Relaxed structures from a DFT study of an O vacancy near the interface of Al2O3 on Al0.25Ga0.75N(0001)

They can include metastable forms and reference structures, such as a clean host or a free molecule. Learned potentials proposed many of the starting structures, and made any amorphous part.

A periodic cell (Al142Ga112H8N150O157, charge +1, net moment 1 μB), relaxed in HSE06:
569
Lattice="11.037 11.47 0 -11.92 11.47 0 -0.3357 -0.4538 23.5157" pbc="T T T"
N 0.79 10.077 0.044
N 3.039 12.343 0.006
N -8.441 12.358 0.021
N 5.119 14.644 0.038
N -6.355 14.652 0.048
N 2.52 3.998 0.128
N -0.539 4.789 0.127
N -3.652 5.488 0.076
N 2.076 15.462 0.119
N -0.982 16.263 0.122
N -4.093 16.967 0.071
N 0.348 21.561 0.07
N 0.345 1.681 0.211
N 4.695 6.289 0.215
N -4.575 8.589 0.2
N 6.901 8.591 0.187
N 3.927 9.32 0.245
N -0.095 13.148 0.201
N -3.208 13.873 0.165
N 8.268 13.864 0.165
N 4.257 17.755 0.208
N 1.721 7.076 0.287
N -1.458 7.845 0.336
N -7.545 9.33 0.259
N -2.374 10.918 0.32
N 9.102 10.919 0.338
N -5.397 11.634 0.327
N 6.08 11.629 0.321
N 1.282 18.549 0.285
N -1.894 19.313 0.33
Al -6.757 12.93 0.733
Al 4.718 12.922 0.726
Ga -9.749 13.648 0.733
Ga 1.731 13.641 0.722
Ga -4.584 15.192 0.696
Ga 6.891 15.182 0.697
Ga -1.015 3 0.764
Ga 1.21 5.25 0.816
Ga -1.92 5.997 0.816
Ga -4.955 6.761 0.789
Ga -8.925 10.625 0.765
Ga 2.55 10.617 0.756
Ga -0.533 11.333 0.798
Ga -1.452 14.474 0.758
Ga -7.611 15.932 0.779
Ga 3.863 15.93 0.77
Ga 0.77 16.722 0.807
Ga -2.363 17.469 0.812
Ga -5.395 18.232 0.786
Ga -0.975 22.808 0.816
Al 3.47 7.569 0.857
Ga 0.34 8.347 0.853
Ga -2.83 9.097 0.906
Ga 8.65 9.09 0.903
Al -5.828 9.837 0.868
Al 5.645 9.832 0.861
Al -3.646 12.188 0.883
Al 7.827 12.183 0.891
Al 3.033 19.043 0.851
Ga -0.099 19.821 0.856
N -0.975 2.967 2.715
N 4.303 4.49 2.736
N -4.967 6.796 2.742
N 6.509 6.798 2.741
N 3.386 7.559 2.741
N 5.644 9.888 2.747
N -8.939 10.669 2.725
N 2.539 10.665 2.717
N -0.538 11.367 2.744
N -6.76 12.865 2.678
N 4.717 12.862 2.671
N -9.778 13.639 2.708
N 1.703 13.636 2.697
N -1.413 14.439 2.709
N -4.534 15.197 2.693
N 6.943 15.193 2.692
N 3.863 15.957 2.728
N 2.947 19.029 2.737
N 1.228 5.3 2.766
N -1.879 6.011 2.768
N 0.382 8.305 2.794
N -2.765 9.09 2.82
N 8.711 9.088 2.818
N -5.83 9.89 2.753
N 10.937 11.37 2.758
N -3.687 12.152 2.761
N 7.787 12.15 2.767
N 0.789 16.77 2.759
N -2.32 17.482 2.766
N -0.06 19.776 2.797
Ga -7.622 9.365 3.348
Al 6.048 11.65 3.339
Al -5.426 11.653 3.337
Al -8.487 12.401 3.34
Al 2.991 12.398 3.334
Ga -0.085 13.165 3.35
Ga -6.292 14.664 3.325
Ga 5.184 14.66 3.322
Ga 2.097 15.443 3.344
Ga 0.355 1.696 3.361
Ga 2.539 3.975 3.352
Ga -0.54 4.745 3.386
Ga -3.659 5.5 3.361
Ga 4.741 6.283 3.359
Al 1.67 7.043 3.379
Ga -1.421 7.805 3.383
Ga -4.537 8.578 3.407
Ga 6.94 8.578 3.408
Ga 3.855 9.364 3.351
Ga 0.798 10.113 3.396
Ga -2.323 10.89 3.391
Ga 9.152 10.887 3.395
Ga -3.194 13.946 3.352
Ga 8.281 13.943 3.358
Ga -0.98 16.216 3.38
Ga -4.099 16.974 3.361
Ga 4.3 17.751 3.354
Al 1.231 18.513 3.375
Ga -1.863 19.275 3.384
Ga 0.357 21.584 3.4
N -5.402 11.649 5.238
N 6.073 11.647 5.241
N 0.308 1.721 5.32
N -2.701 2.475 5.317
N 2.539 3.976 5.306
N -0.556 4.705 5.346
N -3.671 5.542 5.314
N -6.688 6.312 5.312
N 4.788 6.314 5.318
N 1.66 7.034 5.279
N -1.446 7.837 5.335
N -7.643 9.385 5.299
N 3.833 9.385 5.302
N -10.658 10.126 5.345
N 0.822 10.125 5.343
N -2.307 10.84 5.344
N 9.167 10.837 5.348
N -8.52 12.368 5.259
N 2.959 12.366 5.253
N -0.131 13.192 5.309
N -3.14 13.948 5.311
N -6.28 14.686 5.284
N 5.199 14.682 5.28
N 2.1 15.445 5.297
N -0.996 16.177 5.341
N -4.114 17.016 5.315
N 1.22 18.504 5.275
N -1.89 19.308 5.336
N -4.494 8.561 5.358
N 6.983 8.562 5.358
Ga 2.093 2.193 5.949
Al -0.98 2.957 5.949
Ga -4.069 3.733 5.917
Ga 4.314 4.506 5.895
Ga -1.878 6.026 5.921
Al -4.952 6.804 5.909
Al 6.526 6.807 5.911
Ga -8.053 7.58 5.913
Ga 3.422 7.581 5.921
Ga 0.345 8.326 5.938
Al -2.746 9.086 5.926
Al 8.729 9.085 5.932
Ga -5.85 9.869 5.907
Ga 5.627 9.867 5.913
Al -8.931 10.629 5.92
Al 2.548 10.632 5.923
Ga 7.839 12.147 5.922
Ga -3.636 12.152 5.917
Ga -6.746 12.899 5.896
Ga 4.73 12.899 5.9
Ga 1.653 13.662 5.941
Al -1.418 14.428 5.941
Ga -4.507 15.204 5.915
Ga 3.875 15.975 5.89
Ga 0.779 16.722 5.947
Ga -2.319 17.496 5.92
Ga -0.098 19.796 5.935
Ga -0.094 -0.084 5.962
Ga 1.218 5.253 5.954
Ga -0.531 11.39 5.957
N 4.268 4.498 7.84
N -4.942 6.807 7.799
N 6.534 6.81 7.801
N -2.721 9.102 7.823
N 8.752 9.1 7.831
N -8.91 10.605 7.822
N 2.571 10.611 7.826
N -6.754 12.916 7.848
N 3.833 15.966 7.834
N -0.057 -0.052 7.921
N 2.061 2.231 7.934
N -0.981 2.906 7.863
N -4.039 3.704 7.872
N 1.251 5.228 7.933
N -1.857 6.014 7.864
N -8.042 7.622 7.868
N 3.43 7.623 7.878
N 0.355 8.315 7.889
N -5.89 9.878 7.856
N 5.585 9.876 7.862
N -0.492 11.424 7.915
N -3.631 12.181 7.876
N 7.843 12.174 7.881
N 4.721 12.92 7.854
N 1.623 13.701 7.921
N -1.416 14.379 7.854
N -4.479 15.174 7.869
N 0.814 16.697 7.926
N -2.3 17.483 7.863
N -0.091 19.786 7.885
Ga -6.717 6.298 8.412
Ga 4.761 6.301 8.415
Ga -4.513 8.621 8.426
Ga 6.961 8.621 8.441
Ga -6.288 14.707 8.43
Ga 5.191 14.709 8.441
Al 0.329 1.688 8.536
Al -2.733 2.446 8.455
Al 2.57 3.978 8.486
Ga -0.569 4.72 8.505
Ga -3.632 5.526 8.464
Ga 1.679 7.05 8.52
Ga -1.415 7.796 8.497
Al -7.617 9.378 8.462
Al 3.858 9.381 8.469
Ga -10.667 10.094 8.531
Ga 0.814 10.097 8.53
Ga -2.278 10.893 8.483
Ga 9.194 10.888 8.499
Ga -5.411 11.662 8.49
Ga 6.06 11.661 8.496
Ga -8.515 12.387 8.493
Ga 2.959 12.395 8.508
Al -0.104 13.166 8.535
Al -3.165 13.923 8.453
Al 2.136 15.442 8.476
Ga -1.009 16.191 8.501
Ga -4.077 16.997 8.464
Ga 1.241 18.523 8.503
Ga -1.86 19.265 8.501
N -2.709 2.463 10.34
N -6.698 6.279 10.336
N 4.775 6.282 10.338
N -3.131 13.947 10.338
N 2.647 3.991 10.414
N -3.652 5.546 10.419
N -1.405 7.766 10.447
N -4.528 8.703 10.362
N 6.94 8.703 10.38
N -7.613 9.413 10.361
N 3.858 9.418 10.368
N -2.251 10.896 10.428
N 9.22 10.888 10.45
N -6.308 14.742 10.367
N 5.179 14.748 10.384
N 2.222 15.455 10.39
N -4.104 17.013 10.415
N -1.852 19.234 10.449
N 0.308 1.684 10.494
N -0.605 4.698 10.48
N 1.697 7.019 10.507
N -10.619 10.045 10.5
N 0.859 10.049 10.496
N -5.443 11.675 10.454
N 6.022 11.675 10.455
N -8.532 12.353 10.465
N 2.939 12.369 10.484
N -0.122 13.165 10.489
N -1.035 16.175 10.475
N 1.263 18.5 10.479
Ga -4.056 3.726 10.917
Ga 1.22 5.198 10.936
Ga -4.963 6.875 10.944
Ga -4.505 15.19 10.907
Ga 0.802 16.672 10.889
Ga 2.105 2.213 11.011
Al -1.035 2.928 11.022
Al 4.396 4.562 10.977
Ga 6.51 6.872 10.963
Ga -7.973 7.598 10.966
Ga 3.504 7.604 10.968
Ga -2.717 9.121 10.969
Ga 8.754 9.11 10.996
Al -5.873 9.909 10.978
Al 5.595 9.915 10.992
Ga -3.624 12.164 11.047
Ga -6.775 12.979 11.004
Ga 4.7 12.986 11.019
Al -1.45 14.41 11.038
Al 3.952 16.034 10.988
Ga 0.347 8.265 11.148
Al -8.913 10.597 11.102
Al 2.559 10.608 11.11
Ga 7.837 12.153 11.064
Ga 1.658 13.707 11.063
Ga -0.093 19.724 11.137
Ga -1.929 6.025 11.164
Ga -11.972 11.282 11.179
Ga -0.489 11.304 11.158
Ga -2.374 17.484 11.164
H -3.582 12.189 12.587
H 7.826 12.169 12.603
O -4.855 7.357 12.711
O 6.61 7.354 12.734
O -6.129 9.902 12.721
O 5.333 9.934 12.739
O -4.567 14.841 12.741
O -7.152 16.231 12.745
O 0.733 16.457 12.721
O 1.029 4.97 12.788
O -7.582 7.482 12.771
O 3.918 7.501 12.768
O -2.384 8.999 12.794
O -7.141 13.481 12.826
O 4.365 13.501 12.85
O 6.958 14.924 12.772
O 4.296 16.223 12.763
O -2.834 20.431 12.818
O -1.078 2.957 12.852
O -8.866 10.784 12.903
O 2.594 10.797 12.908
O -1.49 14.446 12.868
O 1.93 2.367 12.956
O -2.433 6.166 13.028
O -0.225 10.779 12.967
O 1.485 13.906 12.999
O -2.908 17.583 13.001
O -0.191 19.339 13.041
O -0.666 22.197 12.99
O 0.242 7.902 13.05
Al -3.32 7.723 13.536
Al 0.563 3.396 13.55
Al -6.205 14.847 13.613
Al 5.306 14.878 13.631
Al -3.742 19.119 13.551
Al -6.136 8.291 13.687
Al 5.344 8.327 13.694
Al -3.146 14.325 13.737
Al 0.098 15.026 13.67
Al -2.7 2.922 13.828
Al 4.054 6.054 13.767
Al 0.86 6.416 13.833
Al -7.291 10.716 13.829
Al 4.164 10.774 13.848
Al 3.567 17.517 13.792
Al 0.409 17.838 13.784
Al -0.884 9.274 13.908
Al -1.326 20.652 13.939
Al -8.536 13.58 13.955
Al 2.946 13.632 13.974
Al -10.314 11.124 14.185
Al 1.146 11.184 14.184
O 2.47 6.188 14.61
O -3.227 12.765 14.617
O 8.31 12.781 14.623
O -0.798 16.827 14.594
O -4.518 8.573 14.748
O 1.99 17.633 14.651
Al -2.12 5.869 14.791
O 6.982 8.576 14.753
O -6.371 11.867 14.809
O 5.155 11.899 14.816
O -7.781 14.973 14.824
Al -2.577 17.173 14.786
O -0.303 5.698 14.885
O -6.327 6.75 14.897
O 5.108 6.795 14.943
O -7.223 9.289 14.861
O 4.248 9.33 14.882
O 3.824 14.948 14.882
O -2.01 7.693 15.042
O -8.807 12.144 14.993
O 2.719 12.148 14.975
O -2.895 15.427 15.043
O -2.309 19.072 14.978
O 0.477 0.761 15.086
O -2.173 4.038 15.126
O 0.687 9.691 15.111
O -2.013 10.241 15.059
O 9.497 10.195 15.106
O 0.014 12.305 15.059
O -5.231 14.38 15.077
O 6.448 14.44 15.065
O 0.319 21.094 15.116
Al -1.745 11.948 15.248
Al 9.76 11.908 15.249
O 0.634 3.3 15.297
Al -4.867 12.549 15.429
Al 6.669 12.556 15.433
O 0.429 14.839 15.408
O -4.389 17.322 15.521
O -3.893 5.835 15.61
Al -3.436 9.531 15.834
Al 8.036 9.545 15.837
Al -4.966 7.248 16.016
Al 6.556 7.248 16.006
Al -0.559 4.435 16.118
Al -4.431 15.609 16.167
Al -4.001 4.169 16.288
Al 2.619 6.585 16.33
Al -0.553 16.22 16.326
O -4.193 11.001 16.403
O 7.3 11.019 16.405
Al -7.402 12.225 16.354
Al 4.113 12.243 16.352
Al 1.921 17.819 16.421
Al 0.556 1.894 16.559
Al -7.454 9.028 16.553
Al 4.13 9.049 16.582
Al 0.111 13.417 16.562
Al -7.626 15.347 16.562
Al 3.911 15.321 16.627
O -8.965 8.099 16.727
O -1.17 1.298 16.769
O 1.209 7.422 16.787
Al 0.697 9.069 16.752
O -1.606 12.77 16.775
O -2.167 17.162 16.813
Al 0.552 20.575 16.774
O 0.302 17.625 16.861
Al -2.247 18.94 16.899
O -1.613 5.756 16.968
Al -1.945 7.509 17.012
O -3.599 8.174 17.017
O -5.768 12.795 17.026
O 5.762 12.845 17.015
O -3.896 19.646 16.966
O -8.118 13.745 17.133
O 3.146 5.143 17.219
O -6.209 7.915 17.218
O 5.417 7.981 17.243
O 3.384 13.72 17.155
O -6.038 15.896 17.203
O -0.969 8.949 17.339
O -7.538 10.658 17.29
O 4.005 10.681 17.298
O 5.491 15.866 17.282
O 2.827 16.578 17.292
O -1.108 20.254 17.3
O -0.188 3.422 17.541
O -0.65 14.892 17.55
O -2.928 3.724 17.67
O -3.449 15.185 17.655
Al -4.754 11.746 17.921
Al 6.729 11.759 17.928
Al -2.322 13.867 17.942
Al -1.864 2.358 17.982
O -10.424 12.783 17.989
O 1.062 12.792 17.999
O 1.513 9.764 18.239
O -9.916 9.802 18.366
Al -2.39 5.26 18.636
O -3.445 12.591 18.638
Al -2.853 16.723 18.55
O 8.051 12.572 18.662
Al -8.632 13.709 18.828
Al 2.795 13.686 18.825
Al -6.432 7.584 18.946
Al 5.06 7.572 18.938
O -2.198 18.594 18.856
O -1.813 7.142 18.96
Al -6.049 16.01 19.026
Al -1.65 20.671 18.975
O 3.698 8.714 19.148
Al -1.286 9.247 19.072
O -5.61 10.726 19.087
O 5.906 10.715 19.09
Al 1.066 11.349 19.062
Al -10.406 11.382 19.104
Al 5.422 16.015 19.125
O 2.104 3.585 19.199
Al 2.883 5.225 19.234
O 4.608 5.909 19.242
O 8.675 10.018 19.222
Al -7.422 10.569 19.209
Al 4.089 10.563 19.214
O -0.657 10.941 19.233
O 1.646 15.058 19.214
O -1.083 22.388 19.185
Al 0.281 3.37 19.341
O 1.602 6.513 19.337
O -7.754 8.731 19.268
O -2.857 10.076 19.29
Al -0.185 14.847 19.338
Al 2.465 16.686 19.257
O 4.187 17.39 19.317
Al 1.891 8.337 19.432
O 1.228 18.03 19.363
O -0.911 2.058 19.484
O -0.838 4.842 19.533
O -8.538 11.998 19.467
O 2.941 11.964 19.454
O -1.39 13.556 19.478
O 4.321 14.65 19.547
O -7.131 14.656 19.529
O -1.295 16.322 19.49
Al 1.488 19.835 19.534
O -3.955 5.101 19.596
Al 9.402 11.848 19.587
Al -2.1 11.895 19.584
O -4.418 16.597 19.56
Al 7.101 9.605 19.737
Al -0.641 18.045 19.7
Al -0.223 6.587 19.753
O -5.016 8.029 19.821
O 6.462 8.024 19.824
Al -4.432 9.632 19.765
O 0.1 8.437 19.932
O -0.336 19.897 19.96
O -10.349 11.124 21.021
O 1.151 11.082 20.994
O 0.543 3.528 21.221
O 3.026 5.04 21.165
O -7.518 10.528 21.19
O 3.97 10.49 21.163
O -5.22 13.479 21.234
O 6.258 13.472 21.227
O 0.084 15.005 21.218
O 2.587 16.495 21.179
O 2.04 8.547 21.28
O -2.651 12.015 21.309
O 8.836 11.995 21.302
O -9.449 8.584 21.352
O 2.934 13.648 21.417
O -8.526 13.674 21.425
Al -6.707 14.329 21.428
Al 4.759 14.308 21.434
O 5.331 16.143 21.406
O -6.153 16.157 21.42
O -2.556 3.759 21.489
Al -3.907 5.035 21.547
O -0.691 6.288 21.493
O -4.292 9.681 21.53
O 7.221 9.673 21.505
Al 2.726 11.818 21.537
O -3.008 15.246 21.479
Al -4.355 16.518 21.512
O -1.128 17.756 21.46
O -3.497 6.836 21.619
O 4.792 7.543 21.58
O -6.682 7.552 21.609
O -1.49 9.184 21.589
Al 0.478 9.493 21.608
Al -8.753 11.844 21.557
O -3.924 18.313 21.604
O -1.913 20.665 21.629
Al 0.018 20.988 21.636
Al -0.896 4.454 21.731
Al -1.349 15.936 21.724
Al 2.232 3.555 21.763
Al -4.886 7.989 21.773
Al 6.6 7.99 21.762
Al -3.608 13.52 21.79
Al 7.871 13.503 21.789
Al 1.777 15.012 21.752
Al 4.442 5.804 21.87
Al -7.829 8.922 21.909
Al 3.635 8.894 21.898
Al 4.004 17.277 21.858
Al -1.891 7.458 22.029
Al -2.759 10.397 22.014
Al 8.732 10.389 22.037
Al -2.313 18.927 22.021
H 0.004 1.205 22.708
H -0.443 12.678 22.697
H 1.358 6.642 22.784
H -5.704 11.158 22.819
H 5.782 11.152 22.813
H 0.915 18.121 22.782
